Relaxed structures: amorphous SiO2/HfO2 with an oxide layer of 75% V and 25% Al

Each slab has the added oxide between SiO2 below and HfO2 above. Learned potentials melted, quenched and relaxed it. DFT then relaxed only its middle, for up to 12 steps.

A slab (Al2Hf24O114Si24V6), relaxed in r2SCAN:
170
Lattice="10.5 0 0 0 10.5 0 0 0 30" pbc="T T F"
O 1.223 1.496 5.513
O 0.797 4.043 5.506
O 8.543 4.627 5.482
O 10.306 6.548 5.504
O 5.775 4.204 5.743
O 3.434 2.932 5.798
O 0.224 9.252 5.842
Si 10.056 5 5.987
Si 1.808 2.898 6.122
Si 1.114 0.074 6.295
Si 7.151 4.893 6.306
O 6.842 6.506 6.338
O 2.092 7.518 6.334
O 2.669 10.062 6.348
Si 0.482 7.724 6.386
O 4.549 8.046 6.644
Si 4.738 3.371 6.7
Si 3.081 8.616 6.982
Si 5.918 7.465 7.275
O 5.706 2.26 7.471
O 10.038 4.964 7.618
O 0.391 0.531 7.663
O 8.363 1.619 7.848
O 1.788 3.089 7.76
O 7.397 4.171 7.753
O 6.677 8.809 7.757
O 4.088 4.281 7.897
O 0.072 7.45 7.962
Si 7.131 2.637 8.237
Si 9.507 0.617 8.47
O 2.691 8.867 8.547
Si 2.647 4.184 8.632
O 1.87 5.605 8.622
Si 0.286 5.98 8.642
O 5.611 6.534 8.568
O 8.942 9.605 8.575
Si 7.537 9.067 9.103
O 3.052 0.828 9.388
O 7.006 2.415 9.831
O 6.725 10.308 9.821
Si 2.744 9.806 9.872
O 9.684 1.203 9.963
O 7.395 7.769 10.042
O 2.967 3.474 10.058
Si 6.194 6.641 10.088
O 10.322 5.998 10.154
Si 3.354 1.966 10.528
Si 6.382 1.147 10.664
O 4.898 1.722 10.89
O 10.464 3.495 10.858
O 6.942 5.427 10.88
O 3.926 9.285 10.886
O 1.447 9.897 10.869
O 4.892 6.915 11.002
Si 9.761 2.1 11.289
Si 10.446 5.005 11.423
O 2.476 1.621 11.829
Si 4.072 8.002 11.86
O 8.396 2.622 12.001
Si 1.45 0.412 12.185
O 6.871 0.677 12.175
O 0.006 1.14 12.35
O 1.29 5.105 12.309
O 9.213 5.527 12.306
Si 7.616 5.674 12.348
O 2.602 7.489 12.33
O 7.24 7.143 12.906
O 4.876 8.246 13.241
O 4.651 0.624 13.398
O 7.183 4.536 13.444
V 2.099 6.189 13.42
Si 8.113 3.152 13.5
O 1.82 10.207 13.567
V 6.154 0.57 13.807
O 3.387 5.488 13.985
Si 6.242 7.821 13.991
O 9.526 3.464 14.153
O 7.142 2.16 14.35
O 6.794 9.322 14.456
O 0.988 6.593 14.754
O 10.294 8.913 14.931
Al 1.106 10.112 15.124
O 6.161 6.838 15.254
O 5.631 0.844 15.645
Al 9.854 4.24 15.651
O 9.131 5.907 15.676
O 0.43 1.112 15.779
V 10.257 7.437 15.752
O 8.186 0.472 16.076
O 2.889 1.908 16.246
O 0.938 3.743 16.195
Hf 7.094 5.388 16.267
V 7.383 9.545 16.391
O 2.248 9.661 16.432
O 5.819 3.846 16.496
O 8.392 8.223 16.534
O 8.431 3.649 16.577
Hf 6.88 2.152 16.681
Hf 4.014 0.326 16.751
V 1.253 2.174 16.798
O 5.644 9.192 16.965
O 0.554 7.732 17.156
O 5.017 1.509 18.029
O 10.372 2.372 18.123
O 7.171 5.599 18.201
O 3.944 5.139 18.308
O 7.537 10.118 18.253
O 10.292 10.171 18.329
O 10.311 5.171 18.381
Hf 1.666 9.185 18.425
O 1.955 1.182 18.492
O 7.101 2.835 18.622
O 3.701 9.715 18.566
Hf 5.115 3.618 18.736
Hf 8.963 3.733 18.844
Hf 5.77 9.175 19.032
V 8.952 9.314 19.201
O 2.086 7.422 19.359
O 10.052 8.048 19.615
O 7.545 8.163 19.631
Hf 0.148 1.205 19.83
O 5.17 7.426 19.782
O 3.811 2.803 19.92
Hf 3.557 6.122 19.927
Hf 0.297 6.173 19.944
Hf 3.579 0.905 19.987
Hf 6.986 6.291 20.091
O 9.426 2.627 20.367
O 5.468 4.917 20.442
O 8.803 5.301 20.442
O 1.885 5.093 20.544
O 1.78 10.309 20.454
O 5.295 10.385 20.495
O 9.034 10.37 20.496
O 0.121 1.027 22.174
O 3.628 1.024 22.168
O 7.133 1.024 22.169
O 0.131 6.279 22.182
O 3.637 6.278 22.174
O 7.132 6.277 22.177
O 7.131 3.749 22.368
O 0.129 3.753 22.372
O 3.632 3.75 22.359
O 0.127 8.999 22.374
O 3.628 8.998 22.367
O 7.131 8.996 22.37
Hf 1.882 4.869 22.658
Hf 5.382 4.868 22.656
Hf 8.879 4.869 22.664
Hf 1.877 10.116 22.657
Hf 5.38 10.112 22.651
Hf 8.877 10.116 22.658
Hf 0.128 2.281 23.758
Hf 3.63 2.281 23.75
Hf 7.128 2.276 23.755
Hf 0.129 7.532 23.768
Hf 3.63 7.53 23.761
Hf 7.129 7.529 23.764
O 1.877 0.989 24.125
O 5.38 0.985 24.12
O 8.875 0.986 24.131
O 1.888 6.237 24.133
O 5.38 6.234 24.134
O 8.878 6.236 24.14
O 1.883 3.429 24.18
O 5.376 3.426 24.181
O 8.877 3.428 24.188
O 1.879 8.68 24.188
O 5.379 8.678 24.184
O 8.877 8.68 24.192

A slab (Al2Hf24O114Si24V6), relaxed in r2SCAN:
170
Lattice="10.5 0 0 0 10.5 0 0 0 30" pbc="T T F"
O 5.078 5.465 5.438
O 4.267 8.167 5.384
O 4.216 2.88 5.513
O 3.462 0.288 5.627
O 9.48 2.924 5.825
O 1.594 2.156 5.907
O 6.843 3.628 5.877
O 1.657 8.867 6.023
Si 5.261 3.991 6.138
Si 5.203 6.975 6.064
Si 3.259 9.254 6.135
Si 3.172 1.799 6.184
O 6.788 7.422 6.166
O 10.28 0.239 6.26
O 8.656 5.58 6.347
O 9.494 8.159 6.396
Si 0.085 1.847 6.456
Si 8.335 3.964 6.451
Si 0.212 9.227 6.747
Si 8.275 7.118 6.828
O 4.516 6.729 7.503
O 3.715 9.208 7.705
O 3.427 1.845 7.795
O 4.916 3.97 7.75
O 8.313 3.641 8.032
O 0.013 2.103 8.057
O 8.092 7.309 8.448
O 0.502 9.185 8.365
Si 3.869 7.798 8.503
Si 4.4 2.756 8.723
Si 9.313 2.744 8.925
O 2.362 7.375 8.931
O 5.733 1.923 9.118
O 8.33 1.593 9.531
Si 1.108 8.203 9.5
O 10.451 7.11 9.747
O 4.879 7.977 9.719
Si 8.848 7.141 9.877
Si 6.916 2.069 10.133
O 3.758 3.267 10.138
O 9.854 3.496 10.274
O 6.834 3.745 10.27
O 8.587 5.689 10.546
O 1.527 9.008 10.818
O 8.351 8.258 10.915
O 6.249 6.453 11.336
Si 5.268 7.814 11.262
Si 9.39 4.567 11.408
O 6.577 1.339 11.48
V 6.622 4.77 11.623
O 5.847 9.245 11.714
Si 3.69 3.43 11.779
O 4.022 7.352 12.124
O 5.194 4.06 12.233
O 2.603 4.526 12.226
O 0.077 5.021 12.349
O 8.085 4.23 12.428
Si 1.22 9.206 12.411
Si 6.495 0.056 12.457
Si 8.645 8.625 12.489
O 3.407 2.046 12.551
O 10.197 8.829 12.673
O 1.556 0.229 12.751
O 7.998 10.063 12.793
Si 1.294 4.332 13.216
O 1.003 2.733 13.264
O 1.968 8.166 13.365
Si 2.114 1.553 13.482
O 8.085 7.466 13.483
Si 3.51 7.748 13.624
O 5.819 0.587 13.774
O 4.327 8.996 14.15
O 3.632 6.539 14.621
O 1.392 4.938 14.671
O 2.37 1.308 15.041
O 4.048 3.805 15.058
Si 7.975 7.376 15.136
Hf 5.583 9.894 15.335
O 7.66 5.834 15.562
O 6.835 8.389 15.64
Al 2.461 5.875 15.669
O 9.406 7.976 15.69
O 6.779 0.986 16.23
O 1.361 7.069 16.402
O 1.021 9.741 16.538
V 4.453 3.952 16.585
O 6.19 4.069 16.631
O 4.263 10.337 16.664
V 0.263 8.258 16.756
Hf 2.585 0.691 16.937
V 7.888 4.681 17.019
O 8.518 2.984 17.142
O 3.482 5.408 17.087
V 7.943 1.262 17.332
O 3.741 2.498 17.334
O 9.017 10.474 17.267
O 9.289 5.619 17.369
O 10.143 8.099 18.448
O 2.792 9.655 18.505
O 7.372 5.025 18.739
O 7.287 0.826 18.914
O 1.986 1.484 18.866
O 4.901 4.307 19.037
O 2.177 7.278 18.964
O 7.768 8.009 19.245
O 2.364 4.359 19.328
Hf 3.658 6.029 19.3
Hf 9.015 6.281 19.302
O 4.763 8.031 19.256
Hf 9.016 9.779 19.334
O 4.609 0.721 19.428
O 9.799 1.215 19.491
Hf 3.686 2.689 19.469
O 9.817 4.338 19.589
V 3.939 9.583 19.667
Al 9.314 2.763 20.12
O 0.186 9.615 20.514
Hf 1.094 1.037 20.624
Hf 6.36 4.438 20.555
Hf 1.336 7.906 20.581
Hf 6.31 0.885 20.734
O 0.002 6.422 20.71
Hf 6.367 7.846 20.685
Hf 1.028 4.556 20.757
O 5.242 6.119 20.767
O 5.306 2.673 20.86
O 7.808 2.741 20.986
O 2.731 9.601 21.048
O 7.797 6.104 21.063
O 5.398 9.602 21.078
O 7.929 9.868 21.073
O 2.621 2.505 21.171
O 2.586 6.169 21.161
O 0.143 2.723 21.266
O 1.478 0.923 22.77
O 6.727 0.92 22.771
O 1.478 4.421 22.772
O 6.725 4.422 22.772
O 1.477 7.922 22.769
O 6.728 7.918 22.769
O 4.005 0.922 22.971
O 9.257 0.919 22.97
O 4.005 4.425 22.97
O 9.255 4.416 22.971
O 4.006 7.922 22.968
O 9.256 7.919 22.968
Hf 2.895 2.673 23.255
Hf 8.144 2.667 23.256
Hf 2.894 6.174 23.255
Hf 8.145 6.168 23.255
Hf 2.895 9.671 23.255
Hf 8.146 9.67 23.255
Hf 0.233 0.917 24.358
Hf 5.48 0.92 24.357
Hf 0.231 4.417 24.358
Hf 5.48 4.422 24.358
Hf 0.23 7.918 24.356
Hf 5.483 7.92 24.356
O 1.529 2.669 24.728
O 6.775 2.67 24.727
O 1.529 6.172 24.729
O 6.779 6.173 24.729
O 1.529 9.669 24.728
O 6.777 9.673 24.727
O 4.335 2.674 24.783
O 9.587 2.667 24.782
O 4.338 6.174 24.782
O 9.588 6.168 24.78
O 4.337 9.67 24.782
O 9.587 9.668 24.782

A slab (Al2Hf24O114Si24V6), relaxed in r2SCAN:
170
Lattice="10.5 0 0 0 10.5 0 0 0 30" pbc="T T F"
O 6.141 0.869 5.407
O 4.824 8.987 5.528
O 6.362 3.542 5.634
O 5.346 5.989 5.586
O 8.602 1.873 5.694
O 3.577 0.885 6.028
Si 7.016 2.098 6.034
Si 4.957 0.007 6.136
O 0.947 1.643 6.168
O 10.083 3.88 6.157
O 9.335 6.486 6.218
Si 5.143 7.518 6.195
O 1.465 5.712 6.262
Si 9.977 2.309 6.503
Si 5.979 4.816 6.564
Si 10.425 5.354 6.714
O 6.708 7.78 6.676
Si 2.174 0.802 6.848
O 1.809 9.721 6.82
Si 7.979 6.825 7.094
O 3.753 7.246 7.059
O 7.331 5.355 7.283
Si 2.366 6.455 7.413
O 6.782 2.084 7.647
O 5.356 10.391 7.733
O 5.014 4.557 7.844
O 9.706 1.882 8.05
O 1.222 7.476 7.958
Si 1.21 9.049 8.168
O 10.347 5.186 8.329
O 2.41 1.189 8.444
O 8.545 7.534 8.414
O 10.334 9.829 8.443
Si 6.513 0.741 8.504
O 2.702 5.34 8.54
O 7.905 10.429 8.523
Si 9.359 0.531 8.884
Si 4.13 4.897 9.161
O 2.112 9.321 9.485
Si 2.52 0.345 9.825
Si 10.329 5.282 9.908
O 6.198 1.206 10.003
O 3.99 3.579 10.097
O 4.741 6.087 10.061
Si 8.502 7.45 10.084
O 9.442 0.947 10.449
O 8.87 5.879 10.383
O 3.929 0.182 10.539
O 0.324 3.864 10.524
O 0.882 6.371 10.47
O 1.534 1.098 10.833
O 7.131 7.892 10.868
O 9.575 8.421 10.857
Si 5.257 0.746 11.22
Si 0.105 1.065 11.573
Si 4.057 3.401 11.725
Si 4.425 6.146 11.658
Si 0.922 3.657 12.042
O 2.889 6.168 12.027
Si 1.333 6.395 12.023
O 5.966 10.038 12.029
O 4.866 2.044 12.115
Si 6.278 8.447 12.146
O 2.513 3.343 12.217
O 4.938 7.558 12.164
O 4.889 4.701 12.285
Si 10.171 8.722 12.354
O 0.07 2.371 12.541
O 0.059 10.275 12.507
O 0.993 7.83 12.62
O 0.635 5.096 12.759
O 9.211 8.434 13.582
O 6.737 8.18 13.679
O 1.981 6.043 14.957
Al 9.164 8.78 15.232
O 2.336 9.212 15.367
O 3.154 1.37 15.511
Hf 6.186 8.011 15.509
O 5.176 9.729 15.489
O 1.58 3.49 15.688
O 4.928 6.501 15.788
V 3.556 10.261 15.79
O 8.647 10.412 15.81
V 1.451 5.11 16.107
O 7.616 4.389 16.203
O 8.033 7.716 16.154
O 5.017 3.045 16.299
O 10.456 8.179 16.26
O 10.227 5.541 16.614
O 9.58 2.436 16.845
Hf 3.062 2.763 17.031
V 9.374 0.786 17.096
V 6.338 3.788 17.073
O 0.376 0.134 17.191
Hf 1.51 8.798 17.339
O 2.872 4.816 17.367
Al 9.42 7.122 17.362
V 4.51 6.557 17.483
O 2.863 7.274 17.466
O 3.286 10.137 17.504
Hf 9.217 4.205 17.842
O 5.584 5.098 17.891
O 5.484 7.923 17.853
O 7.332 3.004 18.31
O 8.362 6.029 18.388
O 1.693 2.052 18.496
O 9.009 8.569 18.492
O 0.597 7.195 18.58
O 8.437 0.725 18.721
O 4.207 2.232 18.787
O 0.583 4.408 18.877
Hf 2.148 5.802 19.205
O 1.458 9.584 19.3
Hf 2.963 0.518 19.373
O 4.155 6.363 19.356
V 8.36 9.64 19.579
O 6.766 9.256 19.942
O 8.947 4.071 19.959
Hf 5.053 8.098 20.054
O 4.077 9.728 20.239
Hf 7.781 2.451 20.33
Hf 0.954 2.911 20.269
Hf 7.871 5.751 20.334
O 2.702 4.197 20.372
Hf 0.468 8.197 20.448
Hf 4.617 3.271 20.499
O 6.394 4.188 20.494
O 9.715 1.851 20.837
O 2.123 7.018 20.794
O 9.465 9.606 20.845
O 2.511 1.661 20.937
O 5.985 1.698 20.882
O 6.279 6.812 20.927
O 9.541 6.761 20.892
O 0.838 2.897 22.536
O 4.332 2.9 22.535
O 7.84 2.897 22.533
O 0.837 8.147 22.531
O 4.332 8.149 22.531
O 7.84 8.147 22.529
O 0.841 0.37 22.726
O 4.34 0.374 22.725
O 7.841 0.372 22.727
O 0.843 5.619 22.727
O 4.34 5.623 22.726
O 7.842 5.621 22.721
Hf 2.59 1.491 23.019
Hf 6.091 1.489 23.017
Hf 9.592 1.489 23.019
Hf 2.59 6.74 23.018
Hf 6.092 6.739 23.012
Hf 9.593 6.738 23.014
Hf 0.841 4.154 24.12
Hf 4.34 4.157 24.118
Hf 7.842 4.155 24.114
Hf 0.84 9.402 24.116
Hf 4.34 9.406 24.116
Hf 7.841 9.401 24.114
O 2.592 0.055 24.545
O 6.09 0.053 24.544
O 9.591 0.052 24.546
O 2.59 2.864 24.491
O 6.09 2.864 24.485
O 9.591 2.861 24.489
O 2.593 5.306 24.547
O 6.094 5.305 24.541
O 9.59 5.304 24.543
O 2.588 8.113 24.487
O 6.091 8.113 24.48
O 9.59 8.11 24.484

A slab (Al2Hf24O114Si24V6), relaxed in r2SCAN:
170
Lattice="10.5 0 0 0 10.5 0 0 0 30" pbc="T T F"
O 1.266 4.502 5.427
O 0.423 7.21 5.535
O 9.204 5.132 5.604
O 2.024 1.841 5.752
O 6.231 4.824 5.792
O 1.295 9.807 5.82
O 7.524 7.031 5.86
O 6.347 9.361 5.941
Si 0.225 5.643 5.991
O 9.134 9.117 5.975
O 3.734 3.728 6.136
Si 7.704 5.474 6.198
Si 2.143 3.384 6.256
Si 0.193 8.676 6.26
O 3.873 10.435 6.344
Si 7.675 8.526 6.422
Si 2.305 0.413 6.486
Si 4.957 4.532 6.82
Si 5.14 9.681 7.017
O 4.251 5.845 7.458
O 0.579 5.734 7.585
O 7.866 5.01 7.747
O 1.551 3.405 7.798
O 4.654 8.32 7.756
O 0.396 8.59 7.852
O 5.615 3.677 8.037
O 7.579 8.41 8.047
O 2.048 0.667 8.069
O 5.914 10.472 8.218
O 7.849 2.363 8.486
Si 4.088 7.032 8.546
Si 7.139 3.821 8.566
Si 1.022 4.642 8.709
O 2.556 7.418 8.896
Si 7.001 9.549 9.042
Si 1.189 8.236 9.2
O 10.385 1.419 9.299
O 8.268 10.466 9.408
Si 1.317 0.679 9.49
Si 8.774 1.477 9.533
O 10.171 4.676 9.663
O 2.164 4.783 9.88
O 4.822 6.58 9.898
O 0.133 7.329 9.985
O 1.296 9.634 10.01
O 7.068 4.261 10.103
O 6.42 8.971 10.433
O 2.254 1.456 10.569
Si 10.081 6.001 10.666
O 4.097 10.082 10.806
O 8.556 1.969 11.042
O 8.552 6.232 11.105
Si 7.439 5.093 11.418
Si 2.022 4.903 11.521
Si 4.728 6.417 11.517
Si 3.339 0.803 11.573
Si 5.297 9.288 11.556
O 0.659 5.733 11.849
O 4.551 1.826 12.025
O 3.396 5.624 11.978
O 6.067 5.673 12.013
O 4.729 7.903 12.15
O 1.751 3.53 12.351
Si 8.466 2.549 12.532
O 8.148 4.125 12.491
O 5.805 10.203 12.805
O 2.616 0.169 12.892
Si 5.644 1.294 13.149
O 7.153 1.874 13.219
O 9.918 2.377 13.259
Si 0.796 3.184 13.639
O 10.495 7.23 14.378
O 4.902 1.698 14.547
O 0.418 4.489 14.49
V 2.25 9.933 14.482
O 1.766 2.252 14.58
O 2.907 8.363 14.617
O 5.539 6.651 14.662
O 8.3 5.7 14.886
O 0.54 10.062 14.893
O 3.623 4.021 15.063
V 10.089 5.918 15.155
V 3.409 2.368 15.258
Al 4.328 7.736 15.486
O 3.031 0.295 15.612
V 6.749 5.946 15.62
O 5.35 9.07 15.899
O 8.386 10.093 16.204
O 6.093 4.54 16.287
V 10.117 10.17 16.43
O 10.478 6.123 16.802
O 3.82 6.607 16.781
O 6.973 7.061 16.912
O 3.552 2.507 16.987
Hf 4.13 4.633 17.031
Hf 6.792 9.24 17.119
O 0.035 8.833 17.311
O 0.049 0.997 17.366
O 2.674 4.903 18.42
O 6.071 0.007 18.509
O 9.379 3.202 18.471
O 8.319 8.42 18.538
Hf 10.254 7.161 18.582
O 2.391 10.361 18.638
O 5.311 5.341 18.714
O 5.327 8.039 18.681
O 8.683 5.833 18.819
O 5.323 2.401 18.922
O 1.542 2.473 18.927
O 1.746 7.557 18.886
Hf 3.369 1.563 19.008
Hf 3.582 6.849 19.034
O 8.615 0.907 19.067
V 10.254 1.926 19.126
Hf 6.967 6.857 19.175
Al 6.875 1.507 19.346
O 7.247 3.07 20.214
Hf 1.815 4.179 20.193
Hf 8.862 4.344 20.199
O 10.326 8.415 20.225
Hf 1.757 9.316 20.151
Hf 8.729 9.67 20.223
Hf 5.346 4.004 20.281
Hf 5.314 9.462 20.264
O 0.197 5.567 20.41
O 0.1 0.39 20.526
O 3.498 3.058 20.487
O 3.569 8.342 20.473
O 10.414 2.982 20.634
O 7.026 8.312 20.624
O 3.797 0.425 20.67
O 6.999 5.525 20.717
O 3.533 5.616 20.688
O 6.915 0.403 20.777
O 1.818 4.475 22.331
O 5.322 4.467 22.334
O 8.818 4.47 22.331
O 1.813 9.721 22.331
O 5.32 9.717 22.336
O 8.81 9.72 22.334
O 1.819 1.745 22.532
O 5.319 1.742 22.539
O 8.817 1.746 22.535
O 1.817 6.997 22.516
O 5.316 6.991 22.524
O 8.814 6.995 22.521
Hf 0.066 0.631 22.82
Hf 3.567 0.631 22.826
Hf 7.067 0.628 22.827
Hf 0.065 5.88 22.809
Hf 3.564 5.878 22.814
Hf 7.066 5.876 22.814
Hf 1.819 3.217 23.917
Hf 5.32 3.213 23.921
Hf 8.82 3.216 23.919
Hf 1.815 8.461 23.91
Hf 5.317 8.459 23.914
Hf 8.815 8.46 23.913
O 0.07 2.065 24.348
O 0.068 4.506 24.282
O 3.566 4.504 24.286
O 7.07 4.503 24.289
O 0.066 7.31 24.336
O 3.563 7.309 24.34
O 7.065 7.307 24.341
O 3.561 9.749 24.288
O 7.064 9.748 24.294
O 0.061 9.75 24.285
O 3.568 2.065 24.353
O 7.07 2.063 24.355

A slab (Al2Hf24O114Si24V6), relaxed in r2SCAN:
170
Lattice="10.5 0 0 0 10.5 0 0 0 30" pbc="T T F"
O 4.432 2.27 5.387
O 1.666 3.479 5.503
O 6.175 0.134 5.672
O 9.395 3.806 5.731
O 7.003 2.709 5.804
Si 5.783 1.675 6.114
Si 3.135 2.977 6.12
O 8.606 9.774 6.056
O 7.207 5.324 6.347
O 6.801 7.912 6.329
O 0.163 8.031 6.378
Si 0.353 3.848 6.455
Si 7.929 3.869 6.457
Si 7.053 9.508 6.498
O 0.58 0.2 6.612
O 3.737 4.37 6.685
O 2.503 6.864 6.831
Si 10.016 9.482 6.795
O 2.725 1.775 7.125
O 0.433 5.36 7.072
Si 6.63 6.561 7.234
Si 0.928 6.899 7.285
Si 3.577 5.791 7.431
O 5.041 6.431 7.522
Si 1.262 1.297 7.615
O 0.365 2.667 7.602
O 5.627 1.62 7.748
O 8.175 3.65 8.044
O 6.676 9.743 8.071
O 9.646 9.429 8.363
O 7.392 6.573 8.678
Si 6.426 0.661 8.806
O 0.65 7.372 8.84
O 2.892 5.455 8.862
O 1.536 0.612 9.043
O 7.923 1.244 9.069
Si 8.157 2.797 9.426
Si 10.291 8.543 9.567
O 4.675 4.05 9.891
O 5.71 0.375 10.221
Si 7.943 6.798 10.167
Si 3.489 5.071 10.268
O 9.409 3.031 10.438
O 6.937 3.164 10.429
O 8.994 8.002 10.361
Si 1.738 0.113 10.555
O 8.716 5.465 10.577
O 0.808 9.275 10.601
O 3.298 10.468 10.935
O 4.073 6.412 10.983
Si 5.541 3.47 11.124
O 6.683 7.013 11.143
O 2.522 4.269 11.262
Si 4.712 0.575 11.504
Si 9.242 4.268 11.491
O 1.175 1.167 11.627
O 4.79 2.203 11.773
Si 5.425 6.323 11.861
O 0.16 4.643 12.101
O 5.652 4.729 12.182
Si 1.633 4.32 12.596
O 8.238 4.114 12.783
O 5.003 10.411 12.928
Si 1.066 1.465 13.198
O 5.23 7.157 13.214
O 0.18 7.389 13.168
O 1.675 2.945 13.439
O 9.98 1.353 13.505
O 2.168 5.537 13.544
O 7.342 0.596 13.9
V 1.398 7.024 14.091
O 1.817 0.438 14.181
O 2.483 8.4 14.17
V 8.164 4.925 14.365
V 8.873 0.407 14.491
Si 5.942 7.441 14.606
Al 5.687 10.488 14.55
O 9.736 5.151 14.759
O 7.34 6.598 14.772
O 9.143 9.252 14.905
O 6.425 8.906 15.035
Si 2.427 9.748 15.076
O 7.469 4.013 15.516
O 3.932 10.174 15.53
O 4.713 7.184 15.663
O 0.831 6.853 15.785
O 8.881 1.165 15.998
O 5.869 0.994 16.061
O 1.597 9.454 16.437
O 0.687 3.933 16.459
Hf 8.318 8.227 16.491
V 0.117 5.529 16.667
O 5.434 4.853 16.801
O 2.916 5.471 16.81
O 9.001 6.039 16.992
V 4.423 6.142 16.995
O 3.326 2.384 17.232
Hf 4.221 0.68 17.359
Hf 7.425 1.325 17.371
O 9.917 8.685 17.65
O 7.382 9.632 17.618
O 6.984 7.099 17.652
O 8.246 3.196 17.787
Hf 7.252 4.946 17.838
Hf 2.23 3.824 17.887
V 1.003 9.189 18.156
O 0.726 5.522 18.338
O 2.259 0.121 18.539
O 5.7 1.603 18.513
O 4.599 6.96 18.578
O 1.7 7.865 18.814
O 8.78 1.173 18.926
O 0.969 2.577 18.91
O 4.756 9.809 18.938
Hf 6.199 8.405 19.003
O 5.929 4.578 19.3
Hf 9.573 3.131 19.408
O 8.433 4.937 19.529
O 2.987 4.745 19.61
O 0.218 9.937 19.869
Hf 1.575 1.032 20.16
Hf 1.545 6.123 20.233
Hf 5.42 0.78 20.347
Hf 4.838 5.771 20.322
O 7.001 9.765 20.351
Hf 8.839 0.085 20.501
O 6.407 7.145 20.622
O 3.457 1.56 20.736
O 0.073 4.495 20.702
Al 9.255 5.662 20.82
O 6.991 1.825 20.918
O 10.174 1.771 20.904
O 3.238 7.03 20.912
O 10.265 7.092 20.852
O 1.598 0.634 22.478
O 5.099 0.638 22.478
O 8.605 0.633 22.479
O 1.597 5.883 22.479
O 5.096 5.886 22.477
O 8.605 5.885 22.479
O 1.597 3.162 22.674
O 5.094 3.165 22.671
O 8.595 3.162 22.676
O 1.594 8.412 22.678
O 5.093 8.413 22.674
O 8.591 8.411 22.677
Hf 10.346 2.049 22.962
Hf 3.345 2.05 22.962
Hf 6.844 2.052 22.963
Hf 3.343 7.301 22.963
Hf 6.842 7.3 22.965
Hf 10.343 7.299 22.965
Hf 1.597 4.635 24.063
Hf 5.095 4.636 24.062
Hf 8.598 4.635 24.063
Hf 1.595 9.886 24.064
Hf 5.094 9.887 24.063
Hf 8.595 9.885 24.064
O 3.344 0.681 24.434
O 6.846 0.68 24.433
O 10.346 0.679 24.436
O 3.344 5.931 24.436
O 6.846 5.93 24.433
O 10.347 5.93 24.438
O 3.347 3.49 24.488
O 6.843 3.491 24.487
O 10.346 3.489 24.486
O 3.345 8.741 24.489
O 6.84 8.739 24.491
O 10.342 8.739 24.488
